Relaxed structures from a DFT study of Ti(CH3CH(CH3)O) adsorbed on Si/Ti-terminated Ti5Si3(0001)

They can include metastable forms and reference structures, such as a clean host or a free molecule. Learned potentials proposed many of the starting structures, and made any amorphous part.

A slab (C3H7OSi36Ti55, net moment 2.8 μB), relaxed in rev-vdW-DF2 with the first 48 atoms held:
102
Lattice="12.894 0 0 -6.447 11.1665 0 0 0 25" pbc="T T F"
Si 6.447 0.807 6
Si 2.525 1.458 6
Si 10.369 1.458 6
Ti 0 1.858 6
Ti 4.838 2.793 6
Ti 8.056 2.793 6
Si 0 4.529 6
Si 3.922 5.18 6
Si 8.972 5.18 6
Ti 6.447 5.58 6
Ti -1.609 6.515 6
Ti 1.609 6.515 6
Si 6.447 8.251 6
Si -2.525 8.902 6
Si 2.525 8.902 6
Ti 0 9.303 6
Ti -4.838 10.237 6
Ti 4.838 10.237 6
Ti 4.298 0 7.276
Ti 8.596 0 7.276
Ti -2.149 3.722 7.276
Ti 2.149 3.722 7.276
Ti -4.298 7.444 7.276
Ti 4.298 7.444 7.276
Ti 1.609 0.929 8.552
Ti 11.285 0.929 8.552
Ti 6.447 1.864 8.552
Si 3.922 2.264 8.552
Si 8.972 2.264 8.552
Si 0 2.915 8.552
Ti 4.838 4.651 8.552
Ti 8.056 4.651 8.552
Ti 0 5.586 8.552
Si -2.525 5.987 8.552
Si 2.525 5.987 8.552
Si 6.447 6.637 8.552
Ti -1.609 8.373 8.552
Ti 1.609 8.373 8.552
Ti 6.447 9.308 8.552
Si -3.922 9.709 8.552
Si 3.922 9.709 8.552
Si 0 10.36 8.552
Ti 4.298 0 9.829
Ti 8.596 0 9.829
Ti -2.149 3.722 9.829
Ti 2.149 3.722 9.829
Ti -4.298 7.444 9.829
Ti 4.298 7.444 9.829
Si 6.459 0.775 11.09
Si 2.522 1.481 11.061
Si 10.335 1.481 11.092
Ti -0.016 1.834 11.077
Ti 4.845 2.794 11.127
Ti 8.028 2.816 11.081
Si 0.006 4.49 11.102
Si 3.895 5.193 11.105
Si 9.002 5.201 11.095
Ti 6.447 5.55 11.088
Ti -1.574 6.521 11.078
Ti 1.59 6.526 11.067
Si 6.439 8.219 11.087
Si 2.553 8.918 11.088
Ti -0.004 9.268 11.082
Ti -4.881 10.255 11.054
Ti 4.858 10.257 11.085
Si -2.559 8.902 11.154
Ti 4.277 0.02 12.393
Ti 8.622 0.008 12.526
Ti -2.151 3.735 12.542
Ti 2.172 3.692 12.549
Ti 8.568 7.432 12.539
Ti 4.299 7.454 12.543
Ti 1.567 8.334 13.434
Ti 11.271 0.935 13.468
Ti 1.623 0.961 13.467
Ti 6.439 1.865 13.478
Ti 4.846 4.638 13.477
Ti 8.062 4.662 13.475
Ti 0.003 5.609 13.46
Ti 6.411 9.303 13.459
Si -4.005 9.757 13.557
Si 0.013 10.385 13.607
Si 8.943 2.284 13.673
Si -0.004 2.896 13.662
Si -2.499 6.019 13.671
Si 2.506 5.99 13.653
Si 6.433 6.601 13.698
Ti -1.661 8.443 13.742
Si 3.932 9.725 13.687
Si 3.935 2.247 13.816
Ti -2.127 11.008 14.934
O -1.988 9.11 15.617
H -3.819 8.314 16.167
C -2.919 8.736 16.657
H -3.802 10.737 16.714
H -1.996 6.81 16.956
C -3.297 10.016 17.396
C -2.277 7.691 17.551
H -2.404 10.482 17.849
H -1.373 8.094 18.031
H -4.021 9.824 18.201
H -2.982 7.372 18.333

A slab (C3H7OSi36Ti55, net moment 2.8 μB), relaxed in rev-vdW-DF2 with the first 48 atoms held:
102
Lattice="12.894 0 0 -6.447 11.1665 0 0 0 25" pbc="T T F"
Si 6.447 0.807 6
Si 2.525 1.458 6
Si 10.369 1.458 6
Ti 0 1.858 6
Ti 4.838 2.793 6
Ti 8.056 2.793 6
Si 0 4.529 6
Si 3.922 5.18 6
Si 8.972 5.18 6
Ti 6.447 5.58 6
Ti -1.609 6.515 6
Ti 1.609 6.515 6
Si 6.447 8.251 6
Si -2.525 8.902 6
Si 2.525 8.902 6
Ti 0 9.303 6
Ti -4.838 10.237 6
Ti 4.838 10.237 6
Ti 4.298 0 7.276
Ti 8.596 0 7.276
Ti -2.149 3.722 7.276
Ti 2.149 3.722 7.276
Ti -4.298 7.444 7.276
Ti 4.298 7.444 7.276
Ti 1.609 0.929 8.552
Ti 11.285 0.929 8.552
Ti 6.447 1.864 8.552
Si 3.922 2.264 8.552
Si 8.972 2.264 8.552
Si 0 2.915 8.552
Ti 4.838 4.651 8.552
Ti 8.056 4.651 8.552
Ti 0 5.586 8.552
Si -2.525 5.987 8.552
Si 2.525 5.987 8.552
Si 6.447 6.637 8.552
Ti -1.609 8.373 8.552
Ti 1.609 8.373 8.552
Ti 6.447 9.308 8.552
Si -3.922 9.709 8.552
Si 3.922 9.709 8.552
Si 0 10.36 8.552
Ti 4.298 0 9.829
Ti 8.596 0 9.829
Ti -2.149 3.722 9.829
Ti 2.149 3.722 9.829
Ti -4.298 7.444 9.829
Ti 4.298 7.444 9.829
Si 6.45 0.77 11.094
Si 2.562 1.476 11.092
Si 10.345 1.481 11.087
Ti 0.007 1.831 11.085
Ti 4.872 2.806 11.081
Ti 8.029 2.808 11.088
Si 0 4.497 11.088
Si 3.888 5.186 11.09
Si 8.997 5.197 11.106
Ti 6.445 5.574 11.127
Ti -1.591 6.527 11.068
Ti 1.581 6.536 11.082
Si 6.469 8.242 11.06
Si -2.562 8.917 11.102
Ti -0.013 9.27 11.078
Ti -4.852 10.264 11.077
Ti 4.875 10.266 11.053
Si 2.541 8.932 11.155
Ti 4.326 7.453 12.393
Ti 8.599 0.031 12.537
Ti -2.142 3.717 12.543
Ti 2.144 3.696 12.527
Ti 8.559 7.44 12.549
Ti -2.137 11.163 12.542
Ti -0.012 5.643 13.434
Ti 1.623 0.939 13.469
Ti 11.299 0.963 13.458
Ti 6.455 1.856 13.474
Ti 8.04 4.65 13.478
Ti 4.842 4.659 13.478
Ti -1.59 8.36 13.459
Ti 6.468 9.28 13.466
Si 2.539 5.964 13.609
Si 4.006 9.758 13.554
Si 3.954 2.28 13.674
Si 8.949 2.295 13.698
Si 0.01 2.899 13.686
Si -2.512 6.002 13.654
Ti 1.695 8.385 13.744
Si -3.937 9.722 13.662
Si 0.015 10.322 13.67
Si 6.426 6.636 13.817
Ti 4.149 7.507 14.934
O 2.44 8.344 15.618
H 2.666 10.332 16.148
C 2.581 9.348 16.649
H 4.753 9.109 16.71
H 0.451 9.519 16.942
C 3.877 9.042 17.393
C 1.353 9.325 17.54
H 3.833 8.043 17.859
H 1.247 8.345 18.029
H 4.072 9.777 18.188
H 1.43 10.102 18.316

A slab (C3H7OSi36Ti55, net moment 2.9 μB), relaxed in rev-vdW-DF2 with the first 48 atoms held:
102
Lattice="12.894 0 0 -6.447 11.1665 0 0 0 25" pbc="T T F"
Si 6.447 0.807 6
Si 2.525 1.458 6
Si 10.369 1.458 6
Ti 0 1.858 6
Ti 4.838 2.793 6
Ti 8.056 2.793 6
Si 0 4.529 6
Si 3.922 5.18 6
Si 8.972 5.18 6
Ti 6.447 5.58 6
Ti -1.609 6.515 6
Ti 1.609 6.515 6
Si 6.447 8.251 6
Si -2.525 8.902 6
Si 2.525 8.902 6
Ti 0 9.303 6
Ti -4.838 10.237 6
Ti 4.838 10.237 6
Ti 4.298 0 7.276
Ti 8.596 0 7.276
Ti -2.149 3.722 7.276
Ti 2.149 3.722 7.276
Ti -4.298 7.444 7.276
Ti 4.298 7.444 7.276
Ti 1.609 0.929 8.552
Ti 11.285 0.929 8.552
Ti 6.447 1.864 8.552
Si 3.922 2.264 8.552
Si 8.972 2.264 8.552
Si 0 2.915 8.552
Ti 4.838 4.651 8.552
Ti 8.056 4.651 8.552
Ti 0 5.586 8.552
Si -2.525 5.987 8.552
Si 2.525 5.987 8.552
Si 6.447 6.637 8.552
Ti -1.609 8.373 8.552
Ti 1.609 8.373 8.552
Ti 6.447 9.308 8.552
Si -3.922 9.709 8.552
Si 3.922 9.709 8.552
Si 0 10.36 8.552
Ti 4.298 0 9.829
Ti 8.596 0 9.829
Ti -2.149 3.722 9.829
Ti 2.149 3.722 9.829
Ti -4.298 7.444 9.829
Ti 4.298 7.444 9.829
Si 6.44 0.765 11.101
Si 2.551 1.469 11.102
Si 10.339 1.477 11.096
Ti 0 1.826 11.084
Ti 4.855 2.801 11.065
Ti 8.016 2.796 11.082
Si 0.007 4.494 11.091
Si 3.892 5.195 11.088
Ti 6.447 5.541 11.062
Ti -1.569 6.529 11.067
Ti 1.587 6.533 11.085
Si 6.435 8.213 11.101
Si -2.52 8.926 11.058
Si 2.556 8.924 11.089
Ti 0.015 9.276 11.077
Ti -4.845 10.235 11.126
Ti 4.867 10.256 11.081
Si 9.004 5.175 11.162
Ti -4.261 7.467 12.386
Ti 8.598 0.008 12.541
Ti -2.126 3.711 12.54
Ti 2.151 3.729 12.544
Ti 4.262 7.458 12.526
Ti -2.175 11.137 12.549
Ti 4.902 4.608 13.425
Ti 1.599 0.923 13.472
Ti 11.282 0.94 13.476
Ti 6.45 1.897 13.452
Ti 0.036 5.58 13.463
Si 6.438 6.68 13.549
Ti -1.631 8.401 13.471
Ti 1.62 8.377 13.466
Ti 6.453 9.325 13.479
Si -2.447 6.027 13.595
Si 3.947 2.269 13.656
Si 8.95 2.292 13.675
Si 0.014 2.881 13.69
Si 2.519 5.998 13.691
Si 3.95 9.732 13.681
Si 0 10.34 13.658
Ti 8.117 4.71 13.771
Si -3.944 9.694 13.813
Ti 8.588 7.297 14.925
O 8.347 5.41 15.647
H 5.649 5.393 16.358
H 6.387 3.767 16.504
H 7.065 7.476 16.783
C 6.352 4.776 16.943
C 7.739 5.401 16.951
C 7.719 6.852 17.436
H -4.154 7.279 17.485
H 8.404 4.805 17.602
H 5.966 4.694 17.97
H 7.294 6.946 18.446

A slab (C3H7OSi36Ti55, net moment 2.7 μB), relaxed in rev-vdW-DF2 with the first 48 atoms held:
102
Lattice="12.894 0 0 -6.447 11.1665 0 0 0 25" pbc="T T F"
Si 6.447 0.807 6
Si 2.525 1.458 6
Si 10.369 1.458 6
Ti 0 1.858 6
Ti 4.838 2.793 6
Ti 8.056 2.793 6
Si 0 4.529 6
Si 3.922 5.18 6
Si 8.972 5.18 6
Ti 6.447 5.58 6
Ti -1.609 6.515 6
Ti 1.609 6.515 6
Si 6.447 8.251 6
Si -2.525 8.902 6
Si 2.525 8.902 6
Ti 0 9.303 6
Ti -4.838 10.237 6
Ti 4.838 10.237 6
Ti 4.298 0 7.276
Ti 8.596 0 7.276
Ti -2.149 3.722 7.276
Ti 2.149 3.722 7.276
Ti -4.298 7.444 7.276
Ti 4.298 7.444 7.276
Ti 1.609 0.929 8.552
Ti 11.285 0.929 8.552
Ti 6.447 1.864 8.552
Si 3.922 2.264 8.552
Si 8.972 2.264 8.552
Si 0 2.915 8.552
Ti 4.838 4.651 8.552
Ti 8.056 4.651 8.552
Ti 0 5.586 8.552
Si -2.525 5.987 8.552
Si 2.525 5.987 8.552
Si 6.447 6.637 8.552
Ti -1.609 8.373 8.552
Ti 1.609 8.373 8.552
Ti 6.447 9.308 8.552
Si -3.922 9.709 8.552
Si 3.922 9.709 8.552
Si 0 10.36 8.552
Ti 4.298 0 9.829
Ti 8.596 0 9.829
Ti -2.149 3.722 9.829
Ti 2.149 3.722 9.829
Ti -4.298 7.444 9.829
Ti 4.298 7.444 9.829
Si 6.449 0.771 11.097
Si 2.56 1.474 11.09
Si 10.342 1.481 11.091
Ti 0.005 1.83 11.084
Ti 4.87 2.808 11.081
Ti 8.027 2.809 11.083
Si -0.001 4.495 11.087
Si 3.886 5.188 11.095
Si 8.995 5.196 11.102
Ti 6.442 5.577 11.128
Ti -1.593 6.526 11.067
Ti 1.577 6.533 11.067
Si 6.469 8.243 11.06
Si -2.564 8.916 11.102
Ti -0.016 9.268 11.08
Ti -4.854 10.264 11.077
Ti 4.87 10.265 11.067
Si 2.538 8.931 11.157
Ti 4.33 7.463 12.393
Ti 8.599 0.023 12.539
Ti -2.142 3.722 12.543
Ti 2.146 3.69 12.526
Ti 8.561 7.437 12.549
Ti -2.141 11.163 12.542
Ti -0.007 5.656 13.425
Ti 1.62 0.937 13.467
Ti 11.3 0.965 13.462
Ti 6.457 1.854 13.477
Ti 4.854 4.647 13.473
Ti 8.048 4.645 13.473
Ti -1.576 8.356 13.454
Ti 6.463 9.277 13.47
Si 2.545 5.961 13.575
Si 4.001 9.759 13.598
Si 3.956 2.277 13.678
Si 8.95 2.292 13.687
Si 0.01 2.903 13.684
Si -2.506 6.004 13.662
Ti 1.7 8.405 13.748
Si -3.937 9.719 13.659
Si 0.013 10.327 13.674
Si 6.423 6.625 13.806
Ti 4.169 7.516 14.933
O 2.432 8.282 15.634
H 1.12 6.869 16.397
H 3.426 5.999 16.62
C 1.901 7.563 16.768
H 0.506 9.136 17.24
C 3.052 6.751 17.354
H 3.874 7.42 17.674
C 1.294 8.556 17.741
H 2.061 9.255 18.106
H 2.744 6.165 18.231
H 0.851 8.031 18.601

A slab (C3H7OSi36Ti55, net moment 5.3 μB), relaxed in rev-vdW-DF2 with the first 48 atoms held:
102
Lattice="12.894 0 0 -6.447 11.1665 0 0 0 25" pbc="T T F"
Si 6.447 0.807 6
Si 2.525 1.458 6
Si 10.369 1.458 6
Ti 0 1.858 6
Ti 4.838 2.793 6
Ti 8.056 2.793 6
Si 0 4.529 6
Si 3.922 5.18 6
Si 8.972 5.18 6
Ti 6.447 5.58 6
Ti -1.609 6.515 6
Ti 1.609 6.515 6
Si 6.447 8.251 6
Si -2.525 8.902 6
Si 2.525 8.902 6
Ti 0 9.303 6
Ti -4.838 10.237 6
Ti 4.838 10.237 6
Ti 4.298 0 7.276
Ti 8.596 0 7.276
Ti -2.149 3.722 7.276
Ti 2.149 3.722 7.276
Ti -4.298 7.444 7.276
Ti 4.298 7.444 7.276
Ti 1.609 0.929 8.552
Ti 11.285 0.929 8.552
Ti 6.447 1.864 8.552
Si 3.922 2.264 8.552
Si 8.972 2.264 8.552
Si 0 2.915 8.552
Ti 4.838 4.651 8.552
Ti 8.056 4.651 8.552
Ti 0 5.586 8.552
Si -2.525 5.987 8.552
Si 2.525 5.987 8.552
Si 6.447 6.637 8.552
Ti -1.609 8.373 8.552
Ti 1.609 8.373 8.552
Ti 6.447 9.308 8.552
Si -3.922 9.709 8.552
Si 3.922 9.709 8.552
Si 0 10.36 8.552
Ti 4.298 0 9.829
Ti 8.596 0 9.829
Ti -2.149 3.722 9.829
Ti 2.149 3.722 9.829
Ti -4.298 7.444 9.829
Ti 4.298 7.444 9.829
Si 6.453 0.762 11.101
Si 2.561 1.484 11.1
Si 10.34 1.474 11.099
Ti 0.002 1.827 11.082
Ti 4.878 2.799 11.081
Ti 8.028 2.807 11.082
Si 0 4.496 11.098
Si 3.902 5.174 11.078
Si 8.999 5.197 11.101
Ti 6.448 5.574 11.118
Ti -1.585 6.532 11.081
Ti 1.597 6.52 11.107
Si 6.463 8.242 11.072
Si -2.568 8.92 11.102
Si 2.527 8.921 11.077
Ti -0.017 9.266 11.081
Ti 4.844 10.244 11.11
Ti -4.862 10.27 11.078
Ti 4.302 7.448 12.362
Ti 4.301 0.001 12.541
Ti -2.148 3.723 12.544
Ti 2.151 3.734 12.543
Ti 8.571 7.435 12.547
Ti 2.165 11.155 12.545
Ti 1.621 0.938 13.474
Ti 11.297 0.935 13.47
Ti 6.45 1.85 13.474
Ti 8.051 4.641 13.473
Ti 4.814 4.668 13.482
Ti -0.009 5.602 13.465
Ti -1.62 8.377 13.472
Ti 1.645 8.385 13.486
Ti 6.447 9.284 13.475
Si 3.949 2.284 13.667
Si 8.947 2.277 13.671
Si 0.004 2.89 13.673
Si -2.504 6.003 13.67
Si 2.517 6.007 13.725
Si -3.948 9.721 13.659
Si 3.952 9.707 13.739
Si 0.006 10.326 13.665
Si 6.426 6.623 13.767
Ti 4.243 7.455 15.041
H 1.275 8.626 16.723
O 3.764 7.594 16.763
H 1.567 6.152 17.299
H 2.457 9.819 17.333
C 1.918 8.894 17.581
C 2.892 7.76 17.875
C 2.187 6.44 18.162
H 2.92 5.642 18.345
H 1.268 9.085 18.447
H 3.526 8.036 18.739
H 1.539 6.533 19.045
